Relaxed structures from a DFT study of gaseous Ru(EtCp)Et(CO); name: carbonyl(ethyl)(ethylcyclopentadienyl)ruthenium

They can include metastable forms and fragments. An ion may have rearranged or come apart. Learned potentials proposed many of the starting structures.

The neutral form of Ru(EtCp)Et(CO) (10 C, 14 H, 1 O and 1 Ru atoms, singlet), relaxed in ωB97X-D3(BJ):
26
pbc="F F F"
Ru -0.28 -0.615 -0.416
C 0.123 1.574 -0.485
C -0.207 1.203 0.846
C 0.63 1.386 2.085
C 2.136 1.344 1.841
C -1.55 0.664 0.824
C -2.043 0.749 -0.512
C -1.01 1.282 -1.329
H 1.059 2.026 -0.81
H 0.354 2.353 2.544
H 0.346 0.611 2.815
H 2.688 1.458 2.786
H 2.459 2.155 1.169
H 2.429 0.388 1.381
H -2.105 0.315 1.693
H -3.022 0.416 -0.851
H -1.072 1.465 -2.401
C 0.187 -1.934 -2.183
C -1.104 -2.186 -1.503
H 0.913 -1.115 -1.58
H 0.907 -2.764 -2.172
H 0.132 -1.479 -3.18
H -1.218 -3.166 -1.028
H -2 -1.899 -2.068
C 0.417 -1.782 0.845
O 0.834 -2.45 1.688

The cation of Ru(EtCp)Et(CO) (10 C, 14 H, 1 O and 1 Ru atoms, charge +1, doublet), relaxed in ωB97X-D3(BJ):
26
pbc="F F F"
Ru 1.051 -0.039 -0.418
C 0.551 1.551 0.982
C -0.663 1.035 0.39
C -1.848 0.455 1.108
C -1.512 -0.432 2.304
C -0.578 1.325 -1.014
C 0.651 2.001 -1.275
C 1.33 2.177 -0.036
H 0.803 1.52 2.042
H -2.465 1.309 1.438
H -2.463 -0.098 0.381
H -2.433 -0.747 2.815
H -0.892 0.094 3.047
H -0.979 -1.342 1.99
H -1.335 1.072 -1.757
H 1 2.341 -2.25
H 2.306 2.645 0.102
C 1.021 -1.589 -2.152
C -0.069 -1.631 -1.136
H 1.812 -0.727 -1.95
H 1.674 -2.471 -2.166
H 0.7 -1.308 -3.164
H -0.118 -2.532 -0.517
H -1.062 -1.342 -1.493
C 1.617 -1.28 0.944
O 1.901 -1.985 1.784

The anion of Ru(EtCp)Et(CO) (10 C, 14 H, 1 O and 1 Ru atoms, charge -1, doublet), relaxed in ωB97X-D3(BJ):
26
pbc="F F F"
Ru 0.027 -0.702 -0.056
C 0.545 1.362 -0.852
C 0.136 1.487 0.514
C 0.954 2.022 1.664
C 2.46 1.805 1.52
C -1.246 1.108 0.594
C -1.676 0.729 -0.707
C -0.578 0.886 -1.605
H 1.524 1.616 -1.257
H 0.751 3.105 1.784
H 0.603 1.538 2.591
H 3.002 2.186 2.402
H 2.856 2.328 0.633
H 2.681 0.734 1.404
H -1.853 1.106 1.5
H -2.667 0.356 -0.968
H -0.592 0.68 -2.676
C -1.806 -2.538 -1.768
C -0.6 -2.579 -0.819
H -1.647 -1.826 -2.598
H -2.04 -3.523 -2.227
H -2.718 -2.206 -1.24
H 0.279 -2.973 -1.376
H -0.795 -3.329 -0.03
C 0.915 -1.474 1.317
O 1.486 -1.896 2.256
